Relaxed structures: amorphous Zr60Si30Ti10 oxide

A learned potential made each cell by melting and quenching, and DFT then relaxed it at 0 K.

A cell of the glass, with its volume free (O66Si10Ti3Zr20), relaxed in r2SCAN+rVV10:
99
Lattice="10.8161 0 0 0 10.8161 0 0 0 10.8161" pbc="T T T"
O 7.98 5.047 0.047
O 8.689 2.346 0.083
Zr 10.762 2.657 0.313
Si 4.08 0.147 0.357
Zr 2.108 7.871 0.541
O 8.367 8.023 0.481
O 1.693 3.775 0.561
O 3.204 9.67 0.79
O 0.047 0.772 0.865
O 7.043 0.541 0.995
O 0.577 8.996 1.005
O 6.172 3.486 1.449
Zr 4.961 5.213 1.39
O 10.061 4.374 1.586
O 4.018 7.305 1.736
Si 10.725 10.259 1.716
O 4.752 0.31 1.869
O 1.523 6.628 2.006
Si 8.242 8.666 1.951
Zr 8.071 4.439 2.075
O 9.175 9.988 2.101
Zr 1.105 4.623 2.326
O 6.544 5.957 2.298
O 6.65 8.86 2.418
Zr 6.273 1.677 2.501
O 3.446 4.834 2.619
Zr 4.668 9.141 2.745
O 0.811 2.676 2.816
O 8.239 2.518 2.893
O 8.724 7.626 3.096
O 0.769 10.498 3.147
Zr 2.968 6.58 3.634
O 2.657 8.721 3.578
O 5.29 2.798 3.826
O 8.167 5.1 4.034
Zr 7.154 6.907 4.078
O 4.918 7.351 4.096
O 7.321 0.708 4.234
Si 1.346 9.404 4.238
O 1.355 5.296 4.261
Zr 1.056 1.623 4.412
O 3.076 1.594 4.427
Si 8.497 1.878 4.409
O 5.123 10.119 4.522
O 0.252 8.347 4.719
O 9.899 1.22 4.76
Si 4.165 2.607 4.948
O 8.114 2.968 5.491
O 3.643 4.073 5.545
Ti 6.669 10.202 5.491
O 1.743 10.395 5.471
O 6.647 8.373 5.608
O 3.007 6.712 5.743
O 8.738 6.877 5.74
O 6.175 5.792 5.892
O 1.171 2.865 5.973
O 8.794 9.708 6.024
Ti 9.852 8.165 6.117
Zr 8.368 4.828 6.207
Zr 4.86 7.448 6.209
O 5.051 2.189 6.311
Zr 1.504 5.127 6.281
O 10.301 4.537 6.657
Zr 5.168 4.279 6.974
O 0.581 6.961 7.058
O 6.753 0.184 7.188
Ti 1.916 10.645 7.327
O 4.52 9.075 7.445
O 0.262 0.568 7.514
O 6.997 3.837 7.565
Zr 9.021 0.032 7.757
Zr 0.161 2.767 7.789
O 3.242 0.855 7.909
O 4.503 6.059 7.933
O 9.052 2.053 7.96
O 1.931 4.205 8.072
O 10.016 8.721 8.069
Zr 5.218 1.327 8.183
O 1.791 9.096 8.207
O 8.346 5.721 8.35
Si 0.643 7.926 8.377
O 4.59 3.28 8.668
O 6.442 8.231 8.976
Si 4.999 8.924 8.985
Zr 8.185 3.718 9.282
O 10.177 3.841 9.438
O 6.729 1.87 9.502
O 1.149 2.077 9.501
Si 4.395 6.287 9.528
Zr 2.767 3.278 9.715
O 3.928 7.859 9.734
O 8.512 10.698 9.662
O 1.018 7.207 9.757
O 4.956 10.365 9.798
Zr 7.696 6.846 9.854
O 5.785 6.072 10.328
O 3.483 5.293 10.413
Si 7.756 1.04 10.499
O 3.706 1.593 10.615

A cell of the glass, with its volume free (O68Si10Ti4Zr20), relaxed in r2SCAN+rVV10:
102
Lattice="10.9535 0 0 0 10.9535 0 0 0 10.9535" pbc="T T T"
O 7.392 10.663 0.137
Zr 1.182 4.415 0.154
O 7.631 5.166 0.197
Si 7.222 3.604 0.34
O 10.92 6.072 0.459
Zr 5.368 10.006 0.547
O 9.924 8.438 0.595
O 8.551 2.808 0.758
O 10.121 0.872 0.949
O 4.947 6.206 1.007
O 6.317 8.244 1.101
O 1.724 8.368 1.227
O 5.977 3.468 1.336
Zr 9.052 10.081 1.281
Zr 4.182 4.337 1.531
O 4.844 0.584 1.674
O 0.794 3.175 2.093
O 2.111 5.253 2.11
Zr 0.01 7.33 2.096
O 4.003 8.974 2.32
O 10.936 10.035 2.518
O 2.342 0.586 2.583
Zr 5.155 7.407 2.611
Si 3.854 1.208 2.783
O 3.78 2.801 2.789
O 9.072 7.082 2.804
O 7.801 10.12 2.801
Zr 0.214 1.259 2.871
Zr 2.009 9.451 3.015
Si 1.156 4.394 3.133
O 5.064 5.346 3.316
O 10.758 5.36 3.365
O 1.171 7.81 3.744
O 9.768 2.434 3.774
O 8.131 4.716 3.92
Si 9.238 5.89 3.882
O 6.54 8.274 4.23
O 4.334 0.704 4.314
Si 7.575 9.64 4.314
O 1.781 3.964 4.525
O 7.06 2.331 4.589
Zr 6.184 4.286 4.57
O 0.578 0.72 4.656
O 4.217 7.315 4.784
O 8.977 9.311 4.979
O 2.784 9.661 5.02
Ti 8.84 2.876 5.218
O 6.808 10.729 5.221
O 9.288 6.577 5.353
O 4.843 3.05 5.548
Si 5.679 7.566 5.506
Si 3.436 0.083 5.594
Ti 5.983 1.284 5.748
O 6.345 6.103 5.763
O 2.498 1.296 6.122
Zr 2.881 3.376 6.156
Zr 2.643 7.68 6.206
O 9.668 4.315 6.25
O 9.358 1.606 6.358
Zr 9.875 8.314 6.408
O 7.258 3.999 6.465
O 0.725 7.213 6.531
Zr 0.335 1.149 6.606
O 0.218 9.948 6.552
O 4.587 0.053 6.736
O 2.474 5.4 6.697
O 5.418 8.612 6.654
Ti 8.197 5.624 6.92
O 1.015 3.121 7.052
O 7.945 7.688 7.149
Zr 0.388 5.102 7.154
O 6.455 1.745 7.487
O 2.573 9.404 7.556
O 3.988 3.702 7.927
O 3.626 7.26 7.948
O 9.789 6.104 8.097
Zr 6.028 3.808 8.176
O 7.62 10.006 8.242
Zr 4.488 9.409 8.282
Ti 0.834 9.724 8.292
O 10.076 8.802 8.446
O 7.293 5.443 8.464
Si 7.502 8.433 8.526
O 0.791 0.476 8.572
Zr 3.242 5.469 8.841
O 1.137 5.14 9.071
O 5.98 8.154 9.124
Zr 7.204 0.734 9.203
O 9.064 1.351 9.532
O 5.152 5.273 9.528
O 5.276 10.845 9.592
O 1.158 8.333 9.697
Zr 10.227 7.239 9.805
O 8.202 7.663 9.805
O 6.732 2.876 9.861
O 3.675 9.038 10.396
O 10.911 3.013 10.457
Zr 6.397 6.566 10.51
O 2.74 6.499 10.585
Si 2.406 8.055 10.732
Si 9.697 2.052 10.831
O 3.081 3.908 10.82

A cell of the glass, with its volume free (O66Si10Ti3Zr20), relaxed in r2SCAN+rVV10:
99
Lattice="10.8 0 0 0 10.8 0 0 0 10.8" pbc="T T T"
O 3.848 4.351 0.029
Zr 0.155 6.711 0.006
O 3.132 1.486 0.427
O 7.602 7.263 0.436
Zr 5.938 3.806 0.538
O 1.12 10.407 0.478
O 6.219 9.494 0.559
O 0.609 2.095 0.762
O 2.007 6.619 1.048
Zr 2.616 8.787 1.038
O 0.006 4.792 1.103
O 5.51 5.872 1.217
O 5.526 1.293 1.421
O 8.569 9.654 1.429
O 7.546 3.582 1.599
Si 0.66 3.408 1.683
O 10.134 7.216 1.785
Ti 7.108 0.165 1.884
Zr 3.586 5.56 1.865
Zr 6.127 7.71 1.895
O 4.134 7.851 1.916
O 2.191 3.773 2.111
O 4.71 3.746 2.349
Zr 3.593 2.124 2.45
O 3.252 10.619 2.719
O 1.324 8.856 2.777
O 8.016 1.171 2.936
Zr 9.814 8.939 2.886
O 10.509 3.288 3.029
O 6.113 9.822 3.017
Zr 10.418 5.594 3.146
O 10.463 10.774 3.283
Zr 8.235 3.167 3.432
Ti 1.414 10.753 3.558
O 1.807 1.764 3.706
O 8.697 5.189 3.697
O 6.117 6.777 3.68
O 3.067 6.224 3.799
O 8.293 8.703 4.14
O 4.616 1.721 4.3
Zr 4.602 10.288 4.276
O 10.748 7.265 4.446
Zr 2.034 7.854 4.495
O 6.759 3.131 4.688
O 0.689 4.843 4.838
O 4.015 8.383 4.861
Zr 4.915 6.382 5.081
Zr 0.643 2.847 5.237
O 1.657 9.96 5.163
O 9.342 2.533 5.302
Si 5.285 2.928 5.274
O 4.576 4.385 5.315
Si 7.848 9.486 5.469
O 8.638 0.058 5.563
O 6.258 9.844 5.648
O 3.819 10.738 6.166
O 2.219 2.247 6.304
O 1.783 7.05 6.339
Si 9.219 1.298 6.375
Zr 10.772 5.984 6.414
O 0.02 1.089 6.615
O 6.202 6.893 6.578
O 5.429 2.322 6.805
O 8.807 6.061 6.812
O 8.222 8.615 6.79
Zr 2.021 0.489 7.096
O 10.783 4.003 7.095
Si 7.669 7.13 7.177
Zr 5.132 9.81 7.394
O 8.313 1.491 7.732
O 3.99 8.356 7.832
O 1.113 9.421 7.932
Si 4.739 2.29 8.26
Zr 2.265 7.535 8.253
O 3.578 3.385 8.357
O 4.135 0.733 8.46
O 0.425 6.267 8.483
O 7.568 7.308 8.823
O 3.173 5.916 8.863
O 6.402 10.034 8.903
Zr 10.459 4.144 9.025
O 1.348 0.889 9.173
Si 8.633 1.269 9.347
O 9.477 10.642 9.31
Si 3.034 4.436 9.454
O 5.633 2.36 9.624
Ti 0.355 9.741 9.551
O 9.432 2.602 9.722
O 1.473 4.053 9.749
O 6.754 4.943 9.857
O 9.27 5.603 9.984
Si 7.739 6.168 10.027
O 1.527 8.199 10.103
O 9.904 8.392 10.091
Zr 7.939 9.262 10.2
Zr 5.13 0.305 10.429
O 7.588 0.756 10.527
O 3.728 9.716 10.533
Si 1.629 1.105 10.763

A cell of the glass, with its volume free (O66Si10Ti3Zr20), relaxed in r2SCAN+rVV10:
99
Lattice="10.7913 0 0 0 10.7913 0 0 0 10.7913" pbc="T T T"
O 5.787 4.991 0.044
Zr 6.74 9.409 0.048
O 1.215 3.91 0.075
O 8.105 0.008 0.24
O 5.045 0.839 0.328
O 9.26 4.981 0.622
Zr 7.373 6.223 0.682
O 2.495 7.482 0.827
O 10.65 10.297 0.788
O 8.169 8.141 0.98
O 3.805 3.29 1.534
O 5.716 9.474 1.738
Ti 3.995 10.447 1.709
Zr 1.777 3.386 1.91
Si 9.912 5.47 2.042
O 0.074 6.802 2.034
O 5.91 6.372 2.224
O 2.315 0.525 2.286
O 0.028 1.866 2.341
Ti 0.466 0.084 2.456
O 2.47 5.199 2.501
O 8.548 6.158 2.636
O 10.725 4.263 2.71
Zr 2.109 7.338 2.737
Zr 9.384 8.246 2.741
O 3.637 9.002 2.835
O 5.953 3.304 2.913
Zr 4.546 4.832 2.86
O 4.533 0.937 3.045
O 0.844 9.025 3.136
O 9.442 10.271 3.234
Zr 5.53 7.995 3.306
Si 5.756 1.888 3.647
O 7.073 1.015 3.652
O 3.911 6.736 3.722
O 7.435 8.729 3.746
O 1.907 2.858 3.973
Zr 10.592 2.676 4.221
O 0.783 0.592 4.468
Zr 2.912 1.196 4.465
O 9.944 7.727 4.652
Zr 7.999 10.421 4.676
O 4.321 4.462 4.826
O 1.656 7.067 4.834
O 9.839 4.559 5.01
O 4.984 1.939 5.104
O 5.931 7.01 5.166
Zr 0.631 9.345 5.294
O 8.997 2.019 5.365
O 2.757 10.105 5.403
Zr 3.446 6.125 5.692
Zr 0 6.24 5.753
O 9.607 10.108 5.856
O 1.698 4.856 6.078
O 5.213 10.167 6.329
O 2.907 2.387 6.417
O 0.323 2.548 6.363
O 6.748 3.862 6.426
Zr 8.663 3.831 6.496
Si 6.794 7.235 6.493
O 3.69 7.936 6.496
O 7.295 8.801 6.646
Si 3.718 9.518 6.599
Zr 4.903 3.281 6.708
O 8.21 6.365 6.666
O 7.568 0.468 6.838
Si 1.656 3.369 6.783
O 0.48 7.944 6.923
Zr 9.809 0.905 7.141
Si 6.545 10.111 7.312
O 0.666 10.455 7.277
O 4.198 5.071 7.367
O 10.1 5.324 7.619
O 6.026 6.877 7.83
O 3.246 10.115 8.004
O 9.01 2.665 8.104
Si 8.926 6.314 8.224
O 1.519 3.612 8.352
Ti 0.009 8.998 8.38
O 5.04 2.249 8.606
O 9.343 7.769 8.749
O 6.054 10.103 8.863
O 9.692 10.546 9.004
Zr 4.875 6.088 9.224
Zr 4.067 0.535 9.317
O 8.07 5.413 9.263
O 3.491 7.447 9.259
O 1.2 8.703 9.645
Si 2.281 3.468 9.741
O 3.667 4.32 9.804
O 2.75 1.917 9.996
Zr 8.905 3.418 10.036
Si 2.641 8.338 10.286
O 6.17 7.471 10.358
O 9.99 1.852 10.525
Si 9.618 0.287 10.582
O 7.198 2.837 10.616
Zr 5.183 2.999 10.725
O 3.406 9.749 10.728

A cell of the glass, with its volume free (O68Si10Ti4Zr20), relaxed in r2SCAN+rVV10:
102
Lattice="10.8488 0 0 0 10.8488 0 0 0 10.8488" pbc="T T T"
O 8.452 9.995 0.068
O 2.596 2.909 0.481
O 8.156 7.387 0.581
O 5.939 2.154 0.661
Zr 9.714 8.599 1.049
Si 5.001 0.935 1.089
Ti 2.908 4.892 1.148
O 10.843 2.387 1.23
Zr 9.969 4.15 1.231
Zr 6.589 8.645 1.398
O 1.856 10.815 1.5
O 8.128 3.516 1.767
O 4.413 4.139 1.804
O 1.113 4.748 1.778
O 5.706 10.495 1.804
O 2.929 6.516 2.033
O 0.383 7.699 2.119
Zr 1.629 1.795 2.186
O 4.03 1.362 2.379
O 8.403 1.015 2.474
O 10.339 10.006 2.485
Zr 1.601 9.332 2.801
O 5.769 7.648 2.91
O 8.106 8.658 2.888
Si 7.832 2.472 2.951
O 9.707 5.274 2.962
O 3.637 9.018 2.961
Si 9.639 0.365 3.275
Zr 0.757 6.119 3.314
O 6.317 2.351 3.514
O 0.047 1.373 3.659
O 2.531 3.013 3.697
Zr 3.863 7.011 3.699
Zr 4.535 3.25 3.752
Zr 4.508 10.642 3.81
O 5.034 5.246 4.059
O 2.162 10.818 4.142
O 8.751 2.919 4.273
O 1.784 7.842 4.354
Ti 7.15 8.1 4.382
O 2.453 5.532 4.514
O 6.267 10.124 4.553
O 9.114 0.122 4.787
O 0.267 3.878 4.761
O 7.533 6.303 4.829
Zr 9.029 4.873 4.953
O 10.513 6.307 5.107
O 4.141 1.292 5.288
Ti 1.907 3.972 5.4
O 5.166 7.458 5.492
Zr 10.355 1.972 5.629
O 3.736 9.555 5.79
O 4.3 3.762 5.936
Zr 5.817 5.396 5.954
O 7.718 8.721 5.997
Zr 2.426 0.328 6.075
O 10.451 8.851 6.112
Zr 7.529 10.69 6.1
O 1.731 2.278 6.204
O 7.278 4.111 6.193
Zr 0.852 7.279 6.384
Si 4.254 8.262 6.605
O 0.442 0.332 6.712
O 8.839 1.334 6.828
O 9.753 3.695 6.839
O 6.348 1.382 6.885
O 2.976 7.316 6.963
O 1.565 5.033 7.092
Zr 4.61 2.251 7.298
Si 10.677 9.82 7.363
Zr 7.818 2.78 7.843
O 4.952 5.704 7.751
O 10.436 6.69 7.853
O 5.135 8.646 7.877
O 3.573 0.474 7.97
O 1.149 9.035 7.993
Zr 3.109 5.58 8.38
Zr 10.407 4.868 8.456
O 9.643 10.157 8.517
O 7.154 10.028 8.563
O 5.876 3.115 8.704
O 3.239 3.228 8.747
O 7.367 7.32 8.741
O 8.337 4.588 8.77
Si 6.377 8.596 8.911
O 8.258 1.461 9.396
O 1.977 6.921 9.42
Si 3.079 0.135 9.529
Si 1.507 8.45 9.521
Si 8.405 10.714 9.457
O 1.78 1.129 9.62
O 0.793 3.692 9.553
Si 2.045 2.729 9.798
O 2.75 9.446 9.853
Ti 7.968 6.074 9.978
O 3.719 5.17 10.372
O 5.802 8.601 10.417
O 9.772 5.48 10.502
O 0.233 8.671 10.462
O 4.239 0.572 10.551
Zr 5.353 3.808 10.577
O 6.61 5.255 10.78

A cell of the glass, with its volume free (O66Si10Ti3Zr20), relaxed in r2SCAN+rVV10:
99
Lattice="10.7599 0 0 0 10.7599 0 0 0 10.7599" pbc="T T T"
Zr 4.563 1.263 0.014
O 8.311 7.557 0.01
O 2.522 2.026 0.122
O 0.561 9.423 0.173
Zr 6.82 8.85 0.306
Ti 10.428 7.701 0.753
Zr 9.947 0.56 0.858
O 10.704 5.668 0.853
O 4.019 10.402 0.991
Zr 7.207 3.202 1.081
O 2.53 5.113 1.291
Zr 2.555 9.119 1.268
Zr 7.741 6.136 1.54
O 6.093 7.271 1.477
O 6.063 1.538 1.583
Si 1.873 2.25 1.575
Zr 4.37 5.82 1.758
O 1.089 0.849 1.915
O 8.823 1.876 1.947
O 0.763 3.378 1.935
Si 1.037 5.023 1.907
O 1.034 7.736 1.924
O 6.008 4.67 2.109
O 9.177 7.546 2.222
O 7.074 9.79 2.203
O 8.543 4.341 2.302
O 3.543 7.596 2.292
O 3.282 2.448 2.402
O 9.89 10.063 2.617
Ti 6.33 0.58 3.161
O 2.335 9.52 3.27
O 0.899 5.622 3.388
Zr 8.466 8.943 3.6
O 4.622 0.635 3.815
Zr 9.007 3.008 3.833
O 3.535 5.526 3.849
Zr 2.063 7.293 3.756
Zr 0.762 10.542 3.758
Si 3.526 1.82 3.87
O 7.161 2.101 4.089
O 7.719 7.118 4.144
O 2.032 1.432 4.391
O 0.302 8.515 4.544
O 9.911 1.239 4.602
O 7.137 10.31 4.554
O 4.153 2.893 4.948
O 7.878 4.595 4.902
O 10.755 3.561 5.174
Si 8.296 6.127 5.272
O 9.909 6.125 5.431
O 3.02 7.8 5.473
Zr 3.534 4.78 5.642
O 5.474 5.536 5.755
O 9.107 9.481 5.779
Ti 0.645 1.822 5.938
O 0.73 10.586 5.919
Zr 8.065 0.625 5.981
Si 10.692 9.13 6.026
Zr 6.505 3.453 6.079
Si 0.105 4.96 6.063
O 8.444 2.6 6.238
O 1.674 5.357 6.171
O 5.459 8.226 6.338
O 6.129 1.438 6.481
Si 3.882 8.652 6.519
O 3.782 10.25 6.519
O 7.609 6.622 6.684
Si 5.997 6.757 6.715
O 2.229 2.252 6.848
Zr 4.141 1.418 6.949
O 4.713 3.647 7.314
O 0.385 8.313 7.289
O 10.634 1.93 7.548
O 10.212 4.671 7.534
O 7.213 3.987 7.932
O 3.376 8.036 8.011
O 8.202 0.616 8.057
O 5.303 6.409 8.156
Zr 8.978 2.937 8.376
O 1.641 10.647 8.718
O 3.827 1.406 8.855
Zr 1.603 1.918 8.978
Zr 1.416 8.777 8.97
O 1.674 3.976 9.174
Zr 5.693 4.583 9.25
Si 4.278 7.403 9.382
Zr 0.213 5.19 9.475
Si 7.601 0.574 9.559
O 0.181 7.235 9.694
O 5.49 8.398 9.708
O 6.1 0.115 9.873
O 9.511 4.021 9.901
O 7.818 2.115 10.032
O 10.68 1.596 10.153
O 4.426 5.981 10.296
O 2.948 8.028 10.296
O 8.466 10.318 10.513
O 5.294 3.176 10.563
O 7.196 4.953 10.605
